Computed properties of Zn2PbO4 (Cmmm)

Zn2PbO4 was modelled from Zn2SnO4 (Cmmm; itself a constructed crystal) by replacing Sn by Pb.

Method
We optimised the atoms and lattice with plane-wave HSE06 in VASP, keeping the symmetry. We then ran rSCAN (VASP) on the result. For comparison we relaxed it with r2SCAN (VASP) and the machine-learned potential SevenNet-0.

Computing times, on virtual CPUs of a shared Intel Xeon server
Method | k-points | One run
HSE06 (VASP) | 3×3×5 | 5.6 min on 12 CPUs
r2SCAN (VASP) | 8×8×12 | 4.2 min on 4 CPUs
rSCAN (VASP) | 8×8×12 | 15 min on 2 CPUs
mTASK (VASP) | 8×8×12 | 18 min on 2 CPUs
SevenNet-0 | n/a | under 1 s on 1 CPU
One run is the wall time to compute the 7-atom cell from scratch, at fixed geometry with those k-points, plus any analysis of its bands, orbitals and charges, which differs between methods. Semilocal runs correct the energies, forces and stresses of HSE06 (VASP) for a coarse k-mesh, and a single run's time leaves them out.

Spin-orbit coupling is left out of the properties listed below, though the crystal holds Pb. The HSE06 k-mesh is coarse, which can put its gap about 0.05 eV off.

Structure
The crystal is orthorhombic, Cmmm (No. 65), with a = 5.889 Å, b = 8.959 Å, c = 3.340 Å. Its sites are O 4g (0.246, 0, 0), 4j (0, 0.268, 1/2); Zn 4i (0, 0.161, 0); Pb 2c (0, 1/2, 1/2).

Stability
At 0 K, SevenNet-0 finds no imaginary vibration in a supercell of 56 atoms.

Properties
Method | Band gap (eV) | Formation energy (eV/atom) | Volume per atom (Å³) | Bulk modulus (GPa)
HSE06 | 1.49 | −1.200 | 12.59 | n/a
r2SCAN | 0.27 | −1.353 | 12.63 | n/a
SevenNet-0 | n/a | −1.173 | 13.17 | 123
rSCAN | 0.39 | n/a | n/a | n/a

In HSE06 the conduction edge is mainly Pb s, O s, Zn s and O p.